Relaxed structures: amorphous Si at 2.308 g/cm³

A learned potential made each cell by melting and quenching, and DFT then relaxed it at 0 K.

A cell of the glass, at a fixed density (Si100), relaxed in r2SCAN+rVV10:
100
Lattice="12.6424 0 0 0 12.6424 0 0 0 12.6424" pbc="T T T"
Si 11.416 7.683 0.072
Si 4.235 2.236 0.194
Si 9.607 3.75 0.192
Si 2.251 5.65 0.18
Si 8.012 8.964 0.523
Si 5.482 11.376 0.483
Si 6.231 5.545 0.626
Si 4.961 7.751 0.645
Si 1.854 9.693 0.697
Si 8.159 0.47 1.035
Si 10.06 5.955 1.026
Si 11.754 11.538 1.177
Si 3.225 11.585 1.228
Si 12.321 9.275 1.533
Si 0.107 2.756 1.666
Si 11.938 4.926 1.801
Si 8.046 6.861 1.764
Si 7.46 10.957 1.764
Si 9.017 2.425 2.035
Si 4.068 2.688 2.445
Si 2.419 5.479 2.534
Si 5.794 4.278 2.554
Si 11.037 1.893 3.015
Si 4.864 8.07 3.048
Si 1.89 3.253 3.064
Si 0.444 6.136 3.403
Si 11.669 12.316 3.389
Si 3.094 12.182 3.476
Si 4.451 5.843 3.589
Si 12.275 8.272 3.59
Si 7.575 3.236 3.65
Si 7.854 11.618 3.944
Si 4.59 1.196 4.047
Si 8.353 6.965 4.14
Si 6.886 1.064 4.305
Si 1.024 0.049 4.572
Si 6.557 8.373 4.674
Si 3.422 8.799 4.828
Si 10.425 7.806 4.931
Si 10.004 11.565 4.908
Si 0.912 2.347 5.062
Si 4.216 10.901 5.059
Si 11.205 2.683 5.236
Si 8.193 4.831 5.271
Si 1.179 8.41 5.319
Si 6.526 10.589 5.532
Si 0.79 6.125 5.715
Si 4.406 5.586 5.893
Si 9.866 0.937 6.142
Si 4.044 1.562 6.276
Si 4.961 7.784 6.264
Si 10.335 9.641 6.313
Si 7.518 1.05 6.537
Si 10.182 4.404 6.516
Si 11.347 6.411 6.632
Si 6.352 4.689 6.721
Si 1.046 11.794 6.761
Si 2.189 2.767 6.915
Si 3.402 11.959 6.947
Si 2.429 5.077 6.986
Si 0.136 9.663 6.979
Si 5.92 2.49 7.283
Si 6.811 11.761 7.7
Si 8.68 9.021 8.019
Si 6.29 8.208 8.16
Si 10.31 0.33 8.289
Si 12.629 0.098 8.637
Si 6.454 5.905 8.728
Si 9.971 4.036 8.881
Si 11.722 7.043 8.92
Si 8.814 11.206 8.87
Si 4.679 11.536 8.862
Si 1.613 1.812 8.963
Si 0.57 8.888 9.17
Si 2.637 5.603 9.265
Si 5.196 2.492 9.462
Si 9.571 7.606 9.684
Si 4.897 9.279 9.746
Si 9.445 1.952 9.774
Si 4.703 4.758 9.831
Si 8.447 5.543 9.826
Si 3.57 0.787 9.938
Si 2.75 7.98 9.94
Si 11.91 4.955 10.02
Si 1.259 3.787 10.24
Si 12.364 10.91 10.155
Si 7.176 2.213 10.675
Si 10.072 10.998 10.833
Si 9.775 8.859 11.63
Si 10.862 2.039 11.666
Si 7.68 4.335 11.701
Si 5.963 9.396 11.947
Si 0.615 2.301 12.039
Si 2.436 0.622 12.108
Si 4.208 4.499 12.11
Si 0.84 11.432 12.14
Si 12.573 5.709 12.25
Si 2.839 7.834 12.317
Si 6.23 0.934 12.42
Si 10.109 12.612 12.513

A cell of the glass, at a fixed density (Si100), relaxed in r2SCAN+rVV10:
100
Lattice="12.6424 0 0 0 12.6424 0 0 0 12.6424" pbc="T T T"
Si 9.138 11.675 0.294
Si 4.72 11.687 0.391
Si 3.061 8.54 0.454
Si 2.494 12.443 0.631
Si 12.518 7.322 0.666
Si 9.376 3.77 0.77
Si 7.031 8.456 0.779
Si 4.261 3.402 1.051
Si 11.202 12.408 1.129
Si 6.205 2.229 1.241
Si 10.242 7.641 1.156
Si 6.491 6.187 1.477
Si 1.521 5.835 1.838
Si 12.43 10.546 1.811
Si 0.507 3.755 2.041
Si 5.997 0.017 2.147
Si 7.491 3.983 2.141
Si 8.088 11.642 2.355
Si 10.908 3.438 2.485
Si 1.534 11.846 2.638
Si 3.38 8.483 2.739
Si 3.606 4.792 2.808
Si 7.647 9.406 2.828
Si 11.057 1.102 3.084
Si 4.932 6.76 3.112
Si 9.564 8.131 3.325
Si 3.24 10.664 3.672
Si 1.762 7.139 3.819
Si 11.297 9.602 3.758
Si 9.346 12.574 4.142
Si 0.534 0.725 4.156
Si 5.168 11.853 4.243
Si 1.075 2.964 4.268
Si 8.029 3.483 4.449
Si 10.211 4.4 4.518
Si 6.402 9.845 4.716
Si 3.179 3.802 4.829
Si 0.346 8.58 4.942
Si 9.462 6.551 5.056
Si 5.514 7.703 5.182
Si 7.967 1.32 5.321
Si 1.961 10.267 5.53
Si 10.254 10.869 5.507
Si 2.529 5.887 5.715
Si 12.059 3.77 5.892
Si 5.807 0.682 6.028
Si 7.3 6.551 6.003
Si 6.684 4.305 6.183
Si 1.233 12.409 6.234
Si 4.748 2.931 6.32
Si 8.04 10.168 6.387
Si 3.983 7.296 6.939
Si 12.451 7.62 7.04
Si 0.689 5.435 7.058
Si 3.077 9.421 7.333
Si 8.968 1.619 7.429
Si 10.194 7 7.384
Si 11.889 11.059 7.407
Si 8.14 8.1 7.541
Si 11.2 2.32 7.6
Si 6.645 11.719 7.667
Si 2.402 0.91 8.083
Si 7.739 3.51 8.098
Si 0.871 9.391 8.219
Si 0.072 0.725 8.339
Si 3.644 2.993 8.447
Si 4.726 10.594 8.588
Si 9.343 5.166 8.81
Si 1.828 4.661 9.012
Si 8.511 12.518 8.963
Si 4.539 7.018 9.286
Si 10.439 11.16 9.305
Si 5.895 3.183 9.614
Si 10.8 3.499 9.641
Si 3.256 12.033 9.699
Si 11.273 7.442 9.803
Si 7.701 8.33 9.778
Si 5.499 9.009 10.118
Si 2.397 6.634 10.2
Si 0.708 8.354 10.261
Si 9.786 9.154 10.343
Si 5.847 5.372 10.398
Si 12.203 12.37 10.383
Si 0.18 4.149 10.63
Si 8.083 6.143 10.558
Si 8.354 0.558 11.211
Si 4.455 0.614 11.277
Si 1.513 11.412 11.31
Si 6.409 1.787 11.486
Si 9.845 2.341 11.524
Si 11.71 5.991 11.532
Si 11.803 1.217 12.098
Si 9.561 5.839 12.421
Si 5.102 9.438 12.404
Si 2.915 1.955 12.51
Si 0.785 2.813 12.471
Si 4.956 5.315 12.549
Si 2.857 6.307 12.51
Si 0.951 9.364 12.513
Si 9.136 9.326 12.575

A cell of the glass, at a fixed density (Si100), relaxed in r2SCAN+rVV10:
100
Lattice="12.6424 0 0 0 12.6424 0 0 0 12.6424" pbc="T T T"
Si 9.411 5.79 0.161
Si 7.941 10.447 0.161
Si 8.682 3.649 0.69
Si 1.348 3.962 0.925
Si 5.089 1.874 1
Si 9.954 9.386 1.027
Si 2.561 5.972 1.073
Si 0.974 7.641 1.11
Si 5.83 10.807 1.223
Si 6.464 3.728 1.33
Si 2.449 9.454 1.637
Si 2.819 2.251 1.717
Si 9.956 1.04 1.895
Si 5.983 7.045 2.01
Si 9.752 7.193 2.002
Si 12.059 12.611 1.995
Si 4.736 9.004 2.206
Si 10.209 3.296 2.38
Si 5.848 0.139 2.482
Si 12.314 4.275 2.546
Si 11.98 6.641 2.527
Si 11.213 10.555 2.665
Si 4.04 5.79 2.9
Si 1.215 1.108 3.126
Si 8.098 0.324 3.229
Si 7.822 7.42 3.465
Si 4.001 3.557 3.684
Si 6.324 3.772 3.679
Si 2.098 10.182 3.821
Si 9.445 11.171 4.032
Si 0.28 2.838 4.362
Si 12.559 9.648 4.38
Si 4.08 9.118 4.477
Si 9.669 3.337 4.606
Si 2.398 12.368 4.552
Si 4.703 0.039 4.658
Si 7.702 2.156 4.676
Si 12.226 7.388 4.654
Si 7.293 5.615 4.876
Si 3.475 6.919 4.877
Si 8.624 9.123 4.921
Si 11.16 1.949 5.662
Si 1.362 6.35 5.708
Si 10.19 7.414 5.746
Si 5.153 10.668 5.819
Si 9.375 5.221 5.886
Si 10.338 12.368 5.852
Si 3.751 3.486 6.027
Si 1.486 3.965 5.972
Si 12.132 10.91 6.307
Si 4.819 1.417 6.627
Si 7.297 10.122 6.583
Si 4.243 5.686 6.672
Si 1.662 11.812 6.761
Si 7.113 1.776 6.914
Si 6.484 5.933 7.043
Si 8.406 12.279 7.32
Si 3.621 10.652 7.661
Si 11.225 7.45 7.809
Si 11.157 2.769 7.879
Si 6.821 8.205 7.927
Si 0.619 6.419 7.954
Si 0.512 4.033 8.078
Si 9.427 4.404 8.137
Si 7.16 3.848 8.238
Si 11.772 9.637 8.2
Si 4.29 0.097 8.585
Si 3.441 6.695 8.617
Si 4.65 8.673 8.764
Si 1.021 12.547 8.972
Si 11.404 0.872 9.268
Si 10.011 6.297 9.421
Si 1.056 10.155 9.406
Si 9.44 12.113 9.436
Si 8.466 8.137 9.602
Si 1.545 7.765 9.704
Si 10.039 9.888 9.683
Si 1.797 3.466 9.929
Si 3.664 4.948 10.112
Si 2.72 1.258 10.153
Si 5.703 3.686 10.192
Si 5.788 12.319 10.46
Si 4.837 8.568 11.091
Si 4.986 1.673 11.281
Si 11.292 5.715 11.333
Si 8.052 12.393 11.314
Si 11.335 1.85 11.369
Si 7.154 8.67 11.439
Si 0.341 10.792 11.531
Si 0.063 3.764 11.555
Si 0.061 7.535 11.581
Si 11.205 9.338 11.677
Si 4.587 10.76 11.841
Si 3.942 6.434 11.913
Si 5.833 5.057 12.125
Si 12.601 0.253 12.389
Si 9.229 1.586 12.356
Si 2.201 0.747 12.556
Si 7.294 6.718 12.599
Si 2.424 11.074 12.614

A cell of the glass, at a fixed density (Si100), relaxed in r2SCAN+rVV10:
100
Lattice="12.6424 0 0 0 12.6424 0 0 0 12.6424" pbc="T T T"
Si 3.176 1.255 0.112
Si 11.774 4.253 0.056
Si 7.905 8.182 0.09
Si 9.745 9.805 0.199
Si 5.67 11.139 0.288
Si 2.001 11.899 0.407
Si 10.898 6.356 0.608
Si 2.165 5.688 0.779
Si 12.01 0.922 1.015
Si 8.049 2.248 1.013
Si 1.162 7.846 1.134
Si 3.331 8.58 1.086
Si 3.719 10.752 1.455
Si 9.854 0.973 1.781
Si 9.18 11.381 1.835
Si 12.523 3.046 1.914
Si 5.54 5.679 2.083
Si 0.278 11.685 2.142
Si 7.587 7.107 2.213
Si 6.922 11.755 2.202
Si 3.149 1.997 2.325
Si 1.954 4.006 2.368
Si 0.258 9.25 2.723
Si 9.89 6.567 2.803
Si 6.848 1.368 2.91
Si 4.344 7.516 2.979
Si 1.918 0.289 3.372
Si 10.915 8.521 3.638
Si 3.275 11.104 3.709
Si 6.394 8.398 3.759
Si 9.968 10.592 3.826
Si 4.861 2.047 3.929
Si 10.33 1.293 4.048
Si 11.71 3.144 4.108
Si 4.915 4.398 4.114
Si 6.564 10.644 4.233
Si 11.663 12.068 4.298
Si 1.718 9.53 4.465
Si 2.456 4.429 4.597
Si 10.436 5.037 4.66
Si 8.165 1.545 4.878
Si 3.052 7.735 4.963
Si 1.774 0.745 5.609
Si 0.915 2.858 5.567
Si 8.571 3.799 5.564
Si 6.64 5.151 5.607
Si 8.48 10.675 5.576
Si 4.707 11.153 5.555
Si 7.217 7.458 5.739
Si 11.365 8.395 5.924
Si 4.105 0.833 5.964
Si 1.637 6.132 5.952
Si 11.864 6.188 6.308
Si 0.102 11.95 6.342
Si 0.63 9.723 6.532
Si 9.116 8.644 6.572
Si 4.114 9.033 6.637
Si 7.969 12.611 6.73
Si 5.886 7.931 7.672
Si 9.223 3.261 7.79
Si 5.908 5.54 7.776
Si 0.596 3.265 7.852
Si 2.085 5.062 7.985
Si 2.379 9.362 8.146
Si 4.051 1.825 8.158
Si 11.431 12.29 8.216
Si 9.421 0.931 8.261
Si 4.182 4.24 8.599
Si 6.687 11.74 8.628
Si 11.497 6.005 8.71
Si 11.185 3.742 8.92
Si 7.805 4.77 8.937
Si 9.045 8.785 8.89
Si 1.891 1.857 9.132
Si 6.833 9.464 9.251
Si 10.946 10.211 9.316
Si 4.683 12.608 9.451
Si 9.375 6.56 9.584
Si 0.997 6.05 9.75
Si 3.308 10.762 9.77
Si 0.299 0.331 9.873
Si 2.093 8.043 10.081
Si 8.286 12.641 10.123
Si 0.103 9.269 10.623
Si 6.756 3.572 10.678
Si 4.507 4.156 10.929
Si 1.335 11.218 10.944
Si 10.025 11.428 11.114
Si 2.556 2.844 11.181
Si 10.446 3.072 11.158
Si 11.316 0.847 11.461
Si 6.096 9.219 11.516
Si 7.165 1.457 11.572
Si 1.134 4.65 11.625
Si 4.077 7.984 11.612
Si 5.111 0.405 11.724
Si 9.053 6.338 11.889
Si 8.434 4.079 12.172
Si 4.376 5.828 12.587
Si 11.824 8.444 12.6

A cell of the glass, at a fixed density (Si100), relaxed in r2SCAN+rVV10:
100
Lattice="12.6424 0 0 0 12.6424 0 0 0 12.6424" pbc="T T T"
Si 7.288 10.717 0.154
Si 9.566 4.211 0.425
Si 2.956 6.001 0.383
Si 12.449 7.409 0.402
Si 5.975 2.057 0.461
Si 9.003 9.185 0.477
Si 12.276 11.729 0.453
Si 0.404 2.774 0.55
Si 1.418 0.641 0.724
Si 0.354 9.595 1.036
Si 6.034 4.26 1.261
Si 2.66 9.604 1.281
Si 1.719 4.426 1.534
Si 10.248 11.078 1.559
Si 11 2.861 1.735
Si 7.828 7.545 1.744
Si 8.07 5.171 1.836
Si 3.467 7.533 2.058
Si 6.699 11.674 2.199
Si 5.29 0.9 2.34
Si 0.175 6.238 2.41
Si 2.999 0.458 2.51
Si 5.696 7.952 2.765
Si 11.777 9.889 2.975
Si 3.259 10.854 3.143
Si 11.409 4.603 3.295
Si 8.748 12.188 3.345
Si 5.204 4.253 3.417
Si 10.456 1.331 3.487
Si 2.814 4.107 3.562
Si 5.503 10.207 3.557
Si 2.072 6.513 3.737
Si 11.202 7.731 3.691
Si 8.888 8.123 3.739
Si 9.119 4.728 3.901
Si 2.222 1.803 4.236
Si 5.886 2.179 4.328
Si 5.831 6.3 4.432
Si 12.626 0.965 4.481
Si 8.695 10.261 4.739
Si 12.563 11.083 4.795
Si 7.446 0.546 5.097
Si 8.116 6.387 5.098
Si 2.124 10.237 5.065
Si 9.781 2.88 5.193
Si 12.139 3.377 5.162
Si 6.553 11.008 5.529
Si 2.221 7.918 5.589
Si 11.186 7.909 6.026
Si 10.675 10.167 5.986
Si 4.249 6.784 6.062
Si 3.133 1.188 6.344
Si 4.929 2.658 6.498
Si 12.501 0.528 6.815
Si 8.622 1.636 6.804
Si 1.125 4.108 6.795
Si 3.504 4.644 6.841
Si 3.152 11.503 6.771
Si 9.352 6.74 6.997
Si 0.533 7.808 7.234
Si 5.202 10.496 7.395
Si 5.355 8.144 7.569
Si 1.456 2.007 7.749
Si 10.387 0.433 7.796
Si 6.765 2.374 8.098
Si 7.643 7.883 8.116
Si 10.105 10.816 8.102
Si 1.2 11.59 8.05
Si 0.16 5.73 8.161
Si 10.543 5.362 8.537
Si 0.735 9.477 8.92
Si 8.254 9.897 9.147
Si 3.466 5.151 9.152
Si 6.25 11.072 9.43
Si 4.173 7.429 9.459
Si 1.202 0.686 9.63
Si 11.496 1.165 9.705
Si 7.011 4.138 9.688
Si 6.353 0.767 9.876
Si 10.727 3.351 9.881
Si 7.51 6.439 9.923
Si 11.38 10.134 9.933
Si 1.332 5.297 10.09
Si 2.486 8.84 10.339
Si 9.794 6.612 10.402
Si 4.849 3.95 10.556
Si 9.627 8.897 10.84
Si 8.728 3.317 11.086
Si 4.58 1.68 11.209
Si 5.792 7.461 11.162
Si 11.027 12.1 11.172
Si 12.432 4.072 11.314
Si 2.683 0.213 11.442
Si 5.625 9.898 11.392
Si 1.552 7.08 11.546
Si 7.768 1.35 11.725
Si 3.383 10.473 11.816
Si 11.027 5.779 12.188
Si 5.027 5.529 12.271
Si 9.018 12.192 12.36

A cell of the glass, at a fixed density (Si100), relaxed in r2SCAN+rVV10:
100
Lattice="12.6424 0 0 0 12.6424 0 0 0 12.6424" pbc="T T T"
Si 1.4 11.901 0.049
Si 3.47 3.537 0.108
Si 8.642 1.207 0.225
Si 12.582 5.089 0.4
Si 9.884 7.417 0.359
Si 1.171 3.079 0.572
Si 5.075 10.949 0.577
Si 10.799 0.862 1.047
Si 8.625 10.356 1.084
Si 8.376 4.525 1.15
Si 10.764 11.214 1.185
Si 6.472 6.021 1.342
Si 2.518 8.937 1.302
Si 10.487 5.433 1.486
Si 6.716 1.171 1.653
Si 2.957 11.2 1.696
Si 4.416 4.881 1.778
Si 6.794 11.43 2.027
Si 8.669 8.274 2.134
Si 0.353 8.559 2.073
Si 0.977 6.321 2.207
Si 3.226 6.869 2.287
Si 0.86 2.675 2.892
Si 11.429 1.596 3.129
Si 11.721 10.324 3.07
Si 6.57 7.517 3.25
Si 8.013 3.818 3.372
Si 6.349 2.278 3.666
Si 4.337 3.489 3.77
Si 0.566 4.807 3.843
Si 10.923 5.122 3.849
Si 9.999 9.066 3.858
Si 6.38 9.982 3.862
Si 2.787 12.068 3.935
Si 2.682 1.834 4.093
Si 9.999 3.006 4.275
Si 4.239 7.12 4.386
Si 11.47 12.283 4.373
Si 7.646 5.856 4.623
Si 4.52 10.85 5.044
Si 8.365 10.164 5.126
Si 9.175 12.331 5.325
Si 7.215 1.118 5.501
Si 0.855 12.213 5.517
Si 4.257 5.063 5.554
Si 9.722 6.136 5.615
Si 10.551 8.223 5.921
Si 3.716 8.829 5.941
Si 0.688 5.275 6.074
Si 1.569 1.714 6.176
Si 6.4 5.04 6.414
Si 10.467 2.431 6.515
Si 5.782 12.13 6.528
Si 12.56 3.226 6.868
Si 12.515 7.33 6.868
Si 7.248 2.959 7.071
Si 1.636 8.816 7.143
Si 2.659 5.194 7.297
Si 8.986 9.39 7.439
Si 0.497 10.879 7.435
Si 9.901 0.282 7.465
Si 9.8 5.709 7.967
Si 4.773 8.166 7.986
Si 10.842 10.826 8.099
Si 7.132 10.92 8.104
Si 4.593 0.654 8.195
Si 9.272 3.482 8.167
Si 2.467 1.489 8.294
Si 6.35 6.471 8.274
Si 2.717 7.257 8.508
Si 8.446 7.41 8.776
Si 6.346 1.965 8.907
Si 11.902 6.158 8.908
Si 8.024 0.287 8.954
Si 2.3 3.692 9.125
Si 12.586 3.92 9.129
Si 0.97 12.448 9.153
Si 5.545 9.805 9.45
Si 4.299 11.703 9.803
Si 10.561 2.846 10.061
Si 11.662 0.712 10.307
Si 5.703 5.429 10.329
Si 10.731 11.161 10.45
Si 2.213 6.831 10.727
Si 2.227 11.108 10.675
Si 6.596 3.293 10.838
Si 3.474 4.841 10.809
Si 8.43 7.854 11.122
Si 12.595 6.594 11.185
Si 7.788 12.357 11.199
Si 8.702 10.225 11.403
Si 2.8 8.906 11.593
Si 5.454 12.551 11.591
Si 5.133 9.091 11.681
Si 8.748 3.243 11.767
Si 6.325 7.094 11.91
Si 12.178 10.54 12.115
Si 0.085 1.182 12.37
Si 5.32 2.057 12.488
Si 11.96 8.345 12.618
